Relaxed point defects in TiMgO3 (R3c)

Each is one defect in a periodic cell, named by the atoms that it adds and removes. Nearby atoms may have rearranged, and its site needn't be the most stable one. Unless it was free, the lattice is the bulk crystal's, which may come from another functional.

O in place of one Ti atom (Mg16O49Ti15, charge +5, atomic moments summing to 0.8 μB), loosely relaxed in r2SCAN+rVV10:
80
Lattice="-5.0593 -8.7629 0 -10.1186 0 0 -5.0593 -2.921 -9.1281" pbc="T T T"
Ti -12.666 -7.341 -9.068
Ti -10.109 -2.937 -9.059
Ti -7.58 -7.288 -9.043
O -15.016 -3.122 -8.767
O -5.638 -4.189 -8.416
O -13.694 -3.155 -8.373
O -10.895 -9.913 -8.304
O -8.581 -8.664 -8.277
O -13.311 -5.77 -8.274
O -8.385 -3.133 -8.251
O -15.822 -10.198 -8.222
O -13.654 -8.637 -8.209
O -16.067 -7.509 -8.212
O -11.002 -7.522 -8.242
O -8.171 -5.705 -8.207
O -11.165 -4.239 -8.218
Mg -10.124 -5.853 -7.521
Mg -17.694 -10.199 -7.438
Mg -12.68 -10.22 -7.446
Mg -15.12 -5.933 -7.425
Ti -15.179 -8.782 -6.77
Ti -10.065 -8.748 -6.827
Ti -12.647 -4.479 -6.765
Ti -7.743 -4.328 -6.756
O -9.164 -10.128 -6.023
O -16.836 -9.006 -5.963
O -11.753 -8.932 -5.974
O -9.456 -7.171 -5.989
O -6.636 -5.691 -6.043
O -12.083 -2.879 -6.037
O -6.933 -2.859 -5.952
O -14.177 -10.112 -5.916
O -14.549 -7.244 -5.927
O -11.679 -5.754 -5.912
O -14.302 -4.629 -5.921
O -9.322 -4.492 -5.912
Mg -7.606 -7.358 -5.257
Mg -12.688 -7.331 -5.245
Mg -5.051 -2.938 -5.153
Mg -10.254 -2.845 -5.244
Ti -12.504 -10.07 -4.624
Ti -10.097 -5.862 -4.573
Ti -5.307 -5.795 -4.633
Ti -2.567 -1.494 -4.528
O -13.225 -8.624 -3.752
O -6.159 -7.178 -3.805
O -8.269 -8.701 -3.704
O -11.08 -7.188 -3.681
O -8.478 -5.968 -3.698
O -10.837 -4.326 -3.696
O -5.788 -4.298 -3.696
O -3.54 -2.834 -3.687
O -11.037 -1.705 -3.723
O -5.908 -1.637 -3.682
O -13.795 -6.118 -3.362
O -8.545 -2.519 -3.332
Mg -15.157 -8.751 -3.127
Mg -10.055 -8.827 -2.854
Mg -12.735 -4.382 -2.814
Mg -7.572 -4.352 -2.789
Ti -12.368 -7.31 -2.29
Ti -7.686 -7.202 -2.34
Ti -10.274 -3.158 -2.296
O -14.283 -6.892 -2.179
Ti -5.047 -2.916 -2.227
O -8.956 -1.707 -2.144
O -6.603 -8.742 -1.702
O -9.254 -7.507 -1.407
O -11.928 -5.757 -1.407
O -6.946 -5.816 -1.402
O -9.158 -4.308 -1.394
O -4.039 -4.201 -1.351
O -6.666 -3.191 -1.366
O -4.416 -1.393 -1.368
O -11.675 -8.672 -1.337
O -11.787 -3.068 -1.333
Mg -5.052 -5.791 -0.657
Mg -7.511 -1.567 -0.64
Mg -2.538 -1.411 -0.626
Mg -10.108 -5.87 -0.527

O in place of one Ti atom (Mg16O49Ti15, charge -1, atomic moments summing to 0.9 μB), loosely relaxed in r2SCAN+rVV10:
80
Lattice="-5.0593 -8.7629 0 -10.1186 0 0 -5.0593 -2.921 -9.1281" pbc="T T T"
O -15.862 -10.172 -8.275
O -10.905 -9.884 -8.25
O -13.641 -8.645 -8.272
O -8.548 -8.616 -8.282
O -16.035 -7.489 -8.269
O -10.981 -7.442 -8.289
O -13.3 -5.799 -8.268
O -8.145 -5.709 -8.284
O -11.167 -4.234 -8.271
O -5.794 -4.238 -8.275
O -8.441 -3.121 -8.288
O -13.683 -3.175 -8.245
O -4.983 -3.094 -7.892
Mg -17.736 -10.21 -7.458
Mg -12.675 -10.234 -7.454
Mg -10.076 -5.832 -7.497
Mg -15.118 -5.908 -7.414
Ti -15.183 -8.782 -6.825
Ti -10.15 -8.752 -6.812
Ti -12.614 -4.447 -6.79
Ti -7.614 -4.378 -6.803
O -14.197 -10.12 -6.006
O -9.153 -10.105 -6.029
O -16.846 -8.953 -6.012
O -14.505 -7.268 -5.982
O -9.426 -7.181 -6.03
O -11.642 -5.77 -5.996
O -6.582 -5.713 -6.002
O -14.265 -4.613 -5.962
O -9.258 -4.542 -6.03
O -11.998 -2.862 -6.023
O -6.9 -2.852 -6.027
O -11.787 -8.934 -5.944
Mg -7.584 -7.299 -5.195
Mg -10.138 -2.922 -5.181
Mg -5.048 -2.939 -5.194
Mg -12.656 -7.316 -5.145
Ti -10.111 -5.873 -4.55
Ti -7.587 -10.206 -4.537
Ti -15.167 -5.861 -4.513
Ti -7.602 -1.458 -4.527
O -8.308 -8.686 -3.77
O -10.802 -4.332 -3.762
O -8.566 -2.86 -3.785
O -13.319 -8.715 -3.698
O -11.084 -7.201 -3.722
O -6.038 -7.192 -3.721
O -13.484 -6.009 -3.739
O -8.45 -6.011 -3.748
O -5.715 -4.323 -3.712
O -3.52 -2.796 -3.723
O -5.936 -1.659 -3.712
O -11.006 -1.64 -3.737
Mg -10.131 -8.778 -2.889
Mg -12.636 -4.365 -2.9
Mg -7.576 -4.387 -2.9
Mg -15.176 -8.767 -2.693
Ti -12.653 -7.291 -2.251
Ti -7.595 -7.307 -2.272
Ti -10.093 -2.938 -2.285
Ti -5.056 -2.92 -2.254
O -9.382 -1.509 -1.579
O -6.711 -8.631 -1.545
O -14.238 -7.391 -1.523
O -11.663 -8.668 -1.399
O -9.279 -7.49 -1.429
O -6.91 -5.754 -1.441
O -11.949 -5.742 -1.431
O -9.113 -4.3 -1.441
O -4.072 -4.255 -1.418
O -11.773 -3.094 -1.433
O -6.713 -3.089 -1.435
O -4.376 -1.405 -1.415
Mg -5.038 -5.919 -0.63
Mg -10.109 -5.841 -0.615
Mg -7.685 -1.46 -0.634
Mg -2.436 -1.395 -0.64
Ti -10.124 -8.762 -0.007
Ti -12.62 -4.38 -0.009
Ti -7.577 -4.399 -0.006

O in place of one Ti atom (Mg16O49Ti15, charge -3, atomic moments summing to 0.9 μB), loosely relaxed in r2SCAN+rVV10:
80
Lattice="-5.0593 -8.7629 0 -10.1186 0 0 -5.0593 -2.921 -9.1281" pbc="T T T"
Ti -12.614 -7.287 -9.119
Ti -7.587 -7.295 -9.124
Ti -10.111 -2.944 -9.115
O -15.82 -10.159 -8.266
O -13.634 -8.628 -8.267
O -8.541 -8.624 -8.279
O -16.043 -7.486 -8.271
O -10.985 -7.378 -8.3
O -13.319 -5.789 -8.283
O -8.233 -5.768 -8.276
O -6.115 -4.465 -8.3
O -10.982 -4.306 -8.281
O -8.423 -3.102 -8.292
O -10.885 -9.86 -8.174
O -5.311 -3.294 -8.233
O -13.198 -3.151 -8.181
Mg -17.712 -10.205 -7.456
Mg -12.648 -10.223 -7.463
Mg -15.123 -5.891 -7.415
Mg -10.092 -5.856 -7.429
Ti -10.184 -8.824 -6.868
Ti -12.647 -4.285 -6.868
Ti -15.17 -8.779 -6.83
Ti -7.607 -4.392 -6.805
O -14.191 -10.117 -5.998
O -9.119 -10.113 -5.996
O -16.827 -8.932 -6.008
O -14.496 -7.255 -5.987
O -9.434 -7.2 -6.015
O -11.622 -5.732 -5.998
O -6.596 -5.731 -5.973
O -14.3 -4.59 -5.986
O -9.245 -4.535 -6.006
O -6.919 -2.867 -6.006
O -11.806 -8.933 -5.906
O -11.941 -2.834 -5.909
Mg -12.64 -7.268 -5.176
Mg -7.61 -7.303 -5.187
Mg -5.05 -2.928 -5.228
Mg -10.107 -2.923 -5.144
Ti -10.141 -5.875 -4.597
Ti -12.652 -10.193 -4.526
Ti -5.051 -5.847 -4.526
Ti -2.521 -1.459 -4.537
O -8.298 -8.683 -3.768
O -8.459 -6.012 -3.751
O -8.559 -2.84 -3.766
O -13.333 -8.705 -3.689
O -11.099 -7.198 -3.723
O -6.027 -7.188 -3.721
O -13.488 -5.998 -3.746
O -10.784 -4.327 -3.737
O -5.726 -4.312 -3.715
O -3.522 -2.803 -3.711
O -5.928 -1.651 -3.714
O -10.996 -1.619 -3.7
Mg -10.116 -8.765 -2.894
Mg -12.63 -4.373 -2.903
Mg -7.593 -4.389 -2.902
Mg -15.18 -8.762 -2.66
Ti -12.641 -7.295 -2.251
Ti -7.601 -7.291 -2.28
Ti -10.099 -2.935 -2.272
Ti -5.063 -2.928 -2.253
O -6.732 -8.636 -1.552
O -14.234 -7.38 -1.525
O -11.8 -3.114 -1.452
O -9.383 -1.508 -1.547
O -11.628 -8.665 -1.429
O -9.269 -7.473 -1.442
O -11.942 -5.753 -1.433
O -6.906 -5.743 -1.45
O -9.121 -4.297 -1.442
O -4.09 -4.278 -1.428
O -6.725 -3.064 -1.446
O -4.359 -1.4 -1.449
Mg -2.465 -1.416 -0.653
Mg -5.067 -5.95 -0.583
Mg -10.101 -5.843 -0.607
Mg -7.682 -1.394 -0.588

Mg in place of one O atom (Mg17O47Ti16, charge +2), loosely relaxed in r2SCAN+rVV10:
80
Lattice="-5.0593 -8.7629 0 -10.1186 0 0 -5.0593 -2.921 -9.1281" pbc="T T T"
Ti -15.172 -11.655 -9.078
Ti -12.674 -7.293 -9.077
Ti -7.602 -7.313 -9.08
O -15.843 -10.141 -8.261
O -13.67 -8.622 -8.258
O -16.067 -7.493 -8.257
O -6.006 -4.179 -8.323
O -13.597 -3.091 -8.314
O -8.599 -8.641 -8.233
O -11.017 -7.536 -8.232
O -13.329 -5.763 -8.242
O -8.247 -5.75 -8.247
O -11.128 -4.237 -8.244
O -8.46 -3.081 -8.246
Mg -17.699 -10.226 -7.496
Mg -15.208 -5.846 -7.484
Mg -10.137 -5.834 -7.465
Mg -12.706 -10.173 -7.448
Mg -5.079 -2.871 -7.131
Ti -15.201 -8.742 -6.821
Ti -10.128 -8.707 -6.786
Ti -12.629 -4.381 -6.824
Ti -7.65 -4.4 -6.826
O -9.237 -10.223 -6.023
O -14.193 -10.08 -5.977
O -16.866 -8.951 -5.994
O -11.778 -8.957 -5.985
O -14.537 -7.203 -5.986
O -9.449 -7.158 -5.971
O -11.675 -5.707 -5.975
O -6.61 -5.688 -5.999
O -9.258 -4.534 -5.979
O -14.385 -4.414 -6.026
O -12.009 -2.843 -5.999
O -6.788 -2.843 -6.038
Mg -12.667 -7.295 -5.193
Mg -7.588 -7.284 -5.191
Mg -10.136 -2.899 -5.204
Mg -5.068 -2.919 -4.805
Ti -10.116 -5.849 -4.538
Ti -5.075 -5.823 -4.544
Ti -7.591 -1.453 -4.535
Ti -2.54 -1.458 -4.541
O -8.563 -2.824 -3.762
O -13.296 -8.674 -3.737
O -8.29 -8.694 -3.746
O -11.118 -7.175 -3.697
O -6.081 -7.15 -3.746
O -13.533 -5.998 -3.738
O -8.47 -6.018 -3.672
O -10.797 -4.302 -3.7
O -11.008 -1.657 -3.744
O -5.714 -4.338 -3.604
O -3.508 -2.763 -3.606
O -5.978 -1.645 -3.6
Mg -15.186 -8.743 -3.167
Mg -10.122 -8.764 -2.869
Mg -12.669 -4.377 -2.87
Mg -7.582 -4.359 -2.867
Ti -12.618 -7.291 -2.283
Ti -7.625 -7.25 -2.283
Ti -10.145 -3.001 -2.32
Ti -5.061 -2.909 -2.121
O -9.341 -1.418 -1.57
O -6.603 -8.691 -1.529
O -14.358 -7.454 -1.509
O -11.669 -8.606 -1.403
O -9.241 -7.487 -1.416
O -12 -5.766 -1.416
O -6.93 -5.8 -1.384
O -9.128 -4.264 -1.423
O -4.063 -4.254 -1.354
O -11.748 -3.096 -1.402
O -4.403 -1.373 -1.355
O -6.719 -3.12 -1.349
Mg -10.131 -5.834 -0.606
Mg -5.059 -5.836 -0.588
Mg -7.553 -1.452 -0.588
Mg -2.536 -1.46 -0.591
Ti -15.153 -8.868 -0.456

Mg in place of one O atom (Mg17O47Ti16, charge +4), loosely relaxed in r2SCAN+rVV10:
80
Lattice="-5.0593 -8.7629 0 -10.1186 0 0 -5.0593 -2.921 -9.1281" pbc="T T T"
Ti -15.174 -11.633 -9.078
Ti -12.689 -7.319 -9.067
Ti -7.609 -7.314 -9.083
O -5.973 -4.15 -8.363
O -13.659 -3.035 -8.364
O -8.693 -8.682 -8.28
O -15.847 -10.136 -8.24
O -13.686 -8.621 -8.236
O -10.996 -7.608 -8.231
O -16.095 -7.497 -8.246
O -13.31 -5.763 -8.244
O -8.24 -5.749 -8.239
O -11.142 -4.22 -8.225
O -8.455 -3.073 -8.239
Mg -17.724 -10.223 -7.505
Mg -15.199 -5.866 -7.485
Mg -10.136 -5.813 -7.492
Mg -12.87 -10.182 -7.338
Mg -5.034 -3.02 -7.095
Ti -15.255 -8.723 -6.802
Ti -12.585 -4.416 -6.797
Ti -7.671 -4.407 -6.82
Ti -10.084 -8.592 -6.749
O -9.307 -10.22 -6.127
O -11.768 -8.96 -6.05
O -6.778 -2.813 -6.101
O -16.915 -8.942 -5.991
O -14.555 -7.207 -5.975
O -11.651 -5.733 -5.969
O -6.606 -5.662 -6.004
O -9.267 -4.547 -5.97
O -14.352 -4.443 -6.009
O -12.031 -2.843 -6
O -14.244 -10.05 -5.918
O -9.418 -7.157 -5.935
Mg -12.674 -7.309 -5.198
Mg -7.563 -7.258 -5.156
Mg -10.15 -2.898 -5.209
Mg -5.081 -2.882 -4.808
Ti -10.114 -5.837 -4.493
Ti -5.061 -5.798 -4.544
Ti -7.6 -1.458 -4.508
Ti -2.526 -1.45 -4.532
O -8.558 -2.847 -3.774
O -13.282 -8.672 -3.734
O -8.28 -8.688 -3.73
O -11.111 -7.167 -3.685
O -6.089 -7.115 -3.735
O -13.535 -6.009 -3.719
O -8.477 -6.011 -3.654
O -10.823 -4.298 -3.693
O -11.012 -1.66 -3.728
O -5.702 -4.32 -3.603
O -3.519 -2.738 -3.622
O -5.984 -1.627 -3.588
Mg -15.194 -8.713 -3.251
Mg -10.116 -8.748 -2.86
Mg -12.698 -4.367 -2.883
Mg -7.562 -4.371 -2.857
Ti -12.612 -7.288 -2.276
Ti -7.622 -7.278 -2.267
Ti -10.16 -3.06 -2.333
Ti -5.054 -2.869 -2.136
O -9.259 -1.464 -1.621
O -6.568 -8.682 -1.498
O -14.375 -7.472 -1.49
O -11.67 -8.601 -1.39
O -9.241 -7.485 -1.398
O -12.022 -5.767 -1.398
O -6.925 -5.83 -1.352
O -9.123 -4.275 -1.412
O -4.014 -4.192 -1.375
O -11.724 -3.098 -1.381
O -6.686 -3.16 -1.332
O -4.409 -1.355 -1.34
Mg -5.02 -5.741 -0.77
Mg -10.144 -5.841 -0.598
Mg -7.479 -1.489 -0.59
Mg -2.534 -1.444 -0.594
Ti -9.982 -0.255 -0.56

Mg in place of one O atom (Mg17O47Ti16, charge +3, atomic moments summing to 0.5 μB), loosely relaxed in r2SCAN+rVV10:
80
Lattice="-5.0593 -8.7629 0 -10.1186 0 0 -5.0593 -2.921 -9.1281" pbc="T T T"
Ti -15.172 -11.647 -9.078
Ti -12.683 -7.304 -9.075
Ti -7.603 -7.315 -9.081
O -15.842 -10.139 -8.253
O -8.639 -8.663 -8.262
O -16.079 -7.495 -8.251
O -5.992 -4.174 -8.338
O -13.619 -3.069 -8.334
O -13.675 -8.623 -8.25
O -11.007 -7.569 -8.237
O -13.319 -5.765 -8.244
O -8.243 -5.752 -8.242
O -11.134 -4.231 -8.237
O -8.457 -3.08 -8.241
Mg -17.706 -10.223 -7.5
Mg -15.202 -5.853 -7.483
Mg -10.139 -5.827 -7.475
Mg -12.775 -10.18 -7.397
Mg -5.066 -2.926 -7.119
Ti -15.221 -8.736 -6.811
Ti -10.109 -8.649 -6.773
Ti -12.611 -4.395 -6.812
Ti -7.661 -4.404 -6.82
O -9.262 -10.216 -6.063
O -6.785 -2.832 -6.06
O -14.21 -10.07 -5.956
O -11.771 -8.955 -6.011
O -16.885 -8.947 -5.993
O -14.544 -7.204 -5.983
O -9.436 -7.168 -5.957
O -11.665 -5.717 -5.972
O -6.61 -5.678 -6.001
O -9.264 -4.546 -5.972
O -14.374 -4.419 -6.024
O -12.017 -2.845 -6.001
Mg -12.67 -7.299 -5.194
Mg -7.577 -7.275 -5.174
Mg -10.141 -2.897 -5.208
Mg -5.072 -2.902 -4.807
Ti -10.119 -5.844 -4.516
Ti -5.068 -5.811 -4.545
Ti -7.598 -1.453 -4.522
Ti -2.536 -1.455 -4.54
O -8.563 -2.832 -3.763
O -13.292 -8.673 -3.734
O -8.284 -8.693 -3.739
O -11.114 -7.171 -3.691
O -6.084 -7.134 -3.743
O -13.534 -6.003 -3.731
O -8.476 -6.015 -3.666
O -10.808 -4.302 -3.694
O -11.011 -1.662 -3.737
O -5.709 -4.329 -3.604
O -3.513 -2.752 -3.612
O -5.982 -1.637 -3.595
Mg -15.194 -8.731 -3.202
Mg -10.117 -8.757 -2.865
Mg -12.685 -4.374 -2.874
Mg -7.573 -4.365 -2.864
Ti -12.614 -7.288 -2.28
Ti -7.624 -7.264 -2.278
Ti -10.155 -3.027 -2.327
Ti -5.058 -2.891 -2.129
O -9.318 -1.426 -1.585
O -6.584 -8.688 -1.517
O -14.361 -7.461 -1.498
O -11.67 -8.604 -1.398
O -9.239 -7.487 -1.408
O -12.009 -5.768 -1.409
O -6.929 -5.814 -1.373
O -9.129 -4.266 -1.42
O -4.042 -4.227 -1.364
O -11.738 -3.098 -1.394
O -6.705 -3.137 -1.343
O -4.406 -1.365 -1.349
Mg -5.041 -5.792 -0.673
Mg -10.136 -5.839 -0.603
Mg -7.521 -1.469 -0.589
Mg -2.536 -1.451 -0.593
Ti -10.04 -0.168 -0.489

Mg in place of one Ti atom (Mg17O48Ti15, charge -1, atomic moments summing to 0.8 μB), loosely relaxed in r2SCAN+rVV10:
80
Lattice="-5.0593 -8.7629 0 -10.1186 0 0 -5.0593 -2.921 -9.1281" pbc="T T T"
Ti -12.676 -7.305 -9.124
Ti -7.59 -7.304 -9.109
Ti -10.12 -2.923 -9.108
O -15.844 -10.153 -8.272
O -13.642 -8.649 -8.273
O -8.566 -8.642 -8.273
O -16.05 -7.486 -8.27
O -10.998 -7.512 -8.284
O -13.322 -5.803 -8.277
O -8.28 -5.791 -8.283
O -11.078 -4.285 -8.293
O -8.478 -3.089 -8.269
O -10.819 -10.053 -8.216
O -6.137 -4.316 -8.218
O -13.416 -3.138 -8.219
Mg -17.709 -10.228 -7.468
Mg -15.181 -5.83 -7.454
Mg -12.667 -10.226 -7.442
Mg -10.122 -5.843 -7.437
Ti -12.677 -4.313 -6.855
Ti -15.186 -8.759 -6.822
Ti -10.129 -8.774 -6.803
Ti -7.545 -4.385 -6.833
O -14.198 -10.098 -5.984
O -9.143 -10.115 -5.992
O -16.841 -8.944 -5.993
O -11.784 -8.936 -5.96
O -14.51 -7.236 -5.995
O -9.446 -7.229 -6.001
O -11.656 -5.714 -6.014
O -6.602 -5.734 -5.956
O -14.315 -4.56 -5.989
O -9.243 -4.57 -6.003
O -11.965 -2.84 -5.956
O -6.916 -2.843 -5.984
Mg -12.643 -7.272 -5.183
Mg -7.605 -7.302 -5.171
Mg -10.102 -2.935 -5.177
Mg -5.062 -2.925 -5.162
Ti -10.128 -5.831 -4.569
Ti -12.652 -10.211 -4.531
Ti -5.068 -5.847 -4.538
Ti -12.631 -1.465 -4.535
O -13.324 -8.693 -3.71
O -8.271 -8.698 -3.731
O -11.108 -7.177 -3.724
O -6.041 -7.19 -3.709
O -13.517 -6.012 -3.726
O -8.47 -6.028 -3.719
O -10.785 -4.31 -3.718
O -5.726 -4.315 -3.703
O -8.57 -2.813 -3.723
O -3.516 -2.799 -3.706
O -10.988 -1.635 -3.702
O -5.935 -1.644 -3.7
Mg -10.123 -8.75 -2.897
Mg -12.638 -4.379 -2.899
Mg -7.591 -4.393 -2.901
Mg -15.175 -8.76 -2.849
Ti -12.656 -7.299 -2.26
Ti -7.588 -7.317 -2.26
Ti -10.109 -2.914 -2.257
Ti -5.057 -2.915 -2.249
O -6.635 -8.64 -1.459
O -14.282 -7.458 -1.459
O -9.425 -1.434 -1.462
O -11.654 -8.645 -1.438
O -9.253 -7.485 -1.431
O -11.975 -5.763 -1.432
O -6.911 -5.778 -1.428
O -9.126 -4.283 -1.43
O -4.072 -4.261 -1.429
O -11.775 -3.101 -1.427
O -6.715 -3.101 -1.423
O -4.379 -1.395 -1.432
Mg -5.04 -5.864 -0.624
Mg -10.127 -5.849 -0.617
Mg -7.604 -1.44 -0.598
Mg -2.509 -1.44 -0.598
Mg -10.097 -0.023 -0.057

Ti in place of one O atom (Mg16O47Ti17, charge +2), loosely relaxed in r2SCAN+rVV10:
80
Lattice="-5.0593 -8.7629 0 -10.1186 0 0 -5.0593 -2.921 -9.1281" pbc="T T T"
Ti -15.166 -11.658 -9.086
Ti -12.696 -7.293 -9.094
Ti -7.591 -7.32 -9.091
O -15.831 -10.145 -8.252
O -8.599 -8.638 -8.252
O -8.26 -5.757 -8.252
O -11.111 -4.254 -8.254
O -6.034 -4.249 -8.284
O -13.53 -3.079 -8.278
O -13.674 -8.619 -8.25
O -11.017 -7.551 -8.239
O -16.069 -7.509 -8.248
O -13.326 -5.762 -8.244
O -8.454 -3.089 -8.25
Mg -17.673 -10.189 -7.479
Mg -12.716 -10.173 -7.454
Mg -15.193 -5.896 -7.47
Mg -10.137 -5.845 -7.463
Ti -5.074 -2.887 -7.238
Ti -15.194 -8.756 -6.81
Ti -10.162 -8.684 -6.813
Ti -12.587 -4.372 -6.837
Ti -7.655 -4.442 -6.847
O -9.253 -10.235 -6.068
O -6.769 -2.853 -6.071
O -14.187 -10.096 -5.974
O -16.867 -8.957 -5.986
O -11.795 -8.948 -5.98
O -14.532 -7.213 -5.98
O -9.438 -7.181 -5.972
O -11.656 -5.715 -5.979
O -6.601 -5.703 -5.985
O -9.254 -4.547 -5.976
O -14.362 -4.424 -6.036
O -11.992 -2.84 -5.983
Mg -12.665 -7.28 -5.185
Mg -7.592 -7.291 -5.181
Mg -10.121 -2.912 -5.18
Mg -5.064 -2.916 -4.817
Ti -12.658 -10.19 -4.526
Ti -10.117 -5.841 -4.53
Ti -5.079 -5.836 -4.531
Ti -12.629 -1.457 -4.526
O -8.294 -8.701 -3.753
O -8.552 -2.815 -3.753
O -13.309 -8.671 -3.724
O -11.12 -7.172 -3.694
O -6.074 -7.162 -3.735
O -13.524 -5.987 -3.743
O -8.463 -6.022 -3.681
O -10.78 -4.305 -3.697
O -10.995 -1.654 -3.724
O -5.716 -4.334 -3.614
O -3.505 -2.761 -3.622
O -5.972 -1.636 -3.614
Mg -15.185 -8.747 -3.084
Mg -10.123 -8.755 -2.872
Mg -12.651 -4.364 -2.88
Mg -7.584 -4.368 -2.873
Ti -12.612 -7.275 -2.28
Ti -7.629 -7.26 -2.277
Ti -10.123 -2.962 -2.279
Ti -5.062 -2.9 -2.137
O -6.643 -8.682 -1.528
O -14.344 -7.398 -1.513
O -9.354 -1.435 -1.519
O -11.678 -8.607 -1.4
O -9.258 -7.486 -1.415
O -6.928 -5.802 -1.382
O -11.99 -5.747 -1.416
O -9.115 -4.278 -1.414
O -4.051 -4.231 -1.366
O -11.745 -3.095 -1.4
O -6.712 -3.123 -1.352
O -4.404 -1.366 -1.366
Mg -10.132 -5.839 -0.607
Mg -5.055 -5.783 -0.618
Mg -7.559 -1.455 -0.6
Mg -2.536 -1.464 -0.609
Ti -15.165 -8.767 -0.432

Ti in place of one O atom (Mg16O47Ti17, charge +4, atomic moments summing to 1.5 μB), loosely relaxed in r2SCAN+rVV10:
80
Lattice="-5.0593 -8.7629 0 -10.1186 0 0 -5.0593 -2.921 -9.1281" pbc="T T T"
Ti -15.156 -11.642 -9.083
Ti -12.7 -7.302 -9.08
Ti -7.597 -7.332 -9.089
O -8.649 -8.671 -8.269
O -6.001 -4.223 -8.319
O -13.567 -3.055 -8.313
O -15.823 -10.146 -8.239
O -13.678 -8.616 -8.234
O -11.004 -7.59 -8.235
O -16.087 -7.518 -8.24
O -13.313 -5.761 -8.24
O -8.244 -5.761 -8.239
O -11.124 -4.243 -8.234
O -8.443 -3.09 -8.243
Mg -17.673 -10.19 -7.487
Mg -15.189 -5.908 -7.482
Mg -10.133 -5.844 -7.485
Mg -12.792 -10.18 -7.392
Ti -5.046 -2.942 -7.217
Ti -15.214 -8.746 -6.798
Ti -10.13 -8.622 -6.787
Ti -7.684 -4.455 -6.838
Ti -12.54 -4.389 -6.836
O -9.285 -10.239 -6.107
O -14.38 -4.377 -6.073
O -6.744 -2.848 -6.108
O -16.885 -8.957 -5.981
O -11.776 -8.959 -6.003
O -14.545 -7.203 -5.975
O -9.438 -7.181 -5.951
O -11.65 -5.72 -5.971
O -6.599 -5.683 -5.993
O -9.264 -4.556 -5.964
O -12.008 -2.844 -5.984
O -14.199 -10.076 -5.94
Mg -12.672 -7.288 -5.193
Mg -7.58 -7.283 -5.171
Mg -10.125 -2.904 -5.187
Mg -5.075 -2.89 -4.795
Ti -12.663 -10.189 -4.501
Ti -10.119 -5.833 -4.501
Ti -5.084 -5.826 -4.525
Ti -12.625 -1.456 -4.514
O -8.55 -2.823 -3.757
O -13.296 -8.662 -3.721
O -8.286 -8.695 -3.743
O -11.119 -7.167 -3.682
O -6.086 -7.138 -3.73
O -13.532 -5.989 -3.743
O -8.472 -6.018 -3.664
O -10.794 -4.299 -3.683
O -10.997 -1.665 -3.716
O -5.708 -4.326 -3.609
O -3.51 -2.747 -3.619
O -5.98 -1.628 -3.595
Mg -15.193 -8.732 -3.205
Mg -10.116 -8.754 -2.868
Mg -12.677 -4.363 -2.882
Mg -7.571 -4.364 -2.865
Ti -12.596 -7.277 -2.283
Ti -7.638 -7.257 -2.279
Ti -10.139 -3.013 -2.299
Ti -5.059 -2.884 -2.131
O -6.607 -8.691 -1.521
O -14.369 -7.42 -1.51
O -9.316 -1.434 -1.549
O -11.677 -8.596 -1.39
O -9.248 -7.488 -1.402
O -12.006 -5.759 -1.404
O -6.932 -5.821 -1.364
O -9.117 -4.273 -1.404
O -4.026 -4.204 -1.367
O -11.726 -3.102 -1.382
O -6.696 -3.147 -1.336
O -4.413 -1.358 -1.349
Mg -5.042 -5.742 -0.702
Mg -10.136 -5.841 -0.596
Mg -7.517 -1.474 -0.605
Mg -2.545 -1.468 -0.613
Ti -15.116 -8.855 -0.54

Ti in place of one O atom (Mg16O47Ti17, charge +6), loosely relaxed in r2SCAN+rVV10:
80
Lattice="-5.0593 -8.7629 0 -10.1186 0 0 -5.0593 -2.921 -9.1281" pbc="T T T"
Ti -15.136 -11.608 -9.092
Ti -12.709 -7.307 -9.069
Ti -7.601 -7.345 -9.094
O -5.926 -4.125 -8.361
O -13.701 -2.967 -8.36
O -8.695 -8.682 -8.272
O -15.823 -10.147 -8.217
O -13.689 -8.602 -8.212
O -11.001 -7.604 -8.219
O -16.106 -7.538 -8.232
O -13.319 -5.728 -8.235
O -8.207 -5.739 -8.233
O -11.135 -4.234 -8.233
O -8.43 -3.08 -8.232
Mg -17.691 -10.184 -7.496
Mg -15.194 -5.956 -7.498
Mg -10.102 -5.842 -7.523
Mg -12.859 -10.174 -7.345
Ti -4.972 -3.113 -7.102
Ti -12.45 -4.437 -6.85
Ti -15.245 -8.742 -6.787
Ti -10.119 -8.567 -6.776
Ti -7.702 -4.448 -6.838
O -9.367 -10.294 -6.191
O -6.675 -2.831 -6.161
O -16.913 -8.962 -5.97
O -11.766 -8.974 -6.026
O -14.566 -7.203 -5.957
O -11.624 -5.751 -5.967
O -6.583 -5.65 -6.004
O -9.271 -4.56 -5.969
O -14.366 -4.376 -6.042
O -12.043 -2.855 -6.001
O -14.222 -10.058 -5.903
O -9.421 -7.166 -5.938
Mg -12.681 -7.299 -5.197
Mg -7.568 -7.27 -5.166
Mg -10.137 -2.906 -5.2
Mg -5.116 -2.834 -4.706
Ti -12.674 -10.182 -4.482
Ti -10.109 -5.84 -4.479
Ti -5.095 -5.825 -4.503
Ti -12.621 -1.458 -4.502
O -8.546 -2.842 -3.78
O -8.284 -8.697 -3.736
O -13.284 -8.648 -3.72
O -11.114 -7.164 -3.671
O -6.105 -7.123 -3.713
O -13.539 -5.99 -3.74
O -10.812 -4.305 -3.684
O -11.002 -1.681 -3.716
O -8.471 -6.018 -3.645
O -5.705 -4.326 -3.59
O -3.52 -2.731 -3.607
O -6.015 -1.603 -3.542
Mg -15.196 -8.726 -3.354
Mg -10.112 -8.747 -2.858
Mg -12.696 -4.362 -2.89
Mg -7.565 -4.362 -2.857
Ti -12.583 -7.271 -2.288
Ti -7.639 -7.259 -2.272
Ti -10.154 -3.062 -2.33
Ti -5.053 -2.871 -2.11
O -9.251 -1.439 -1.641
O -6.594 -8.707 -1.512
O -14.379 -7.432 -1.508
O -11.683 -8.578 -1.364
O -9.25 -7.487 -1.383
O -12.017 -5.753 -1.392
O -9.111 -4.265 -1.392
O -4.004 -4.181 -1.357
O -11.702 -3.095 -1.362
O -6.939 -5.844 -1.329
O -6.679 -3.18 -1.314
O -4.423 -1.35 -1.324
Mg -5.035 -5.715 -0.764
Ti -15.066 -8.939 -0.682
Mg -10.139 -5.834 -0.591
Mg -7.469 -1.498 -0.64
Mg -2.551 -1.465 -0.62
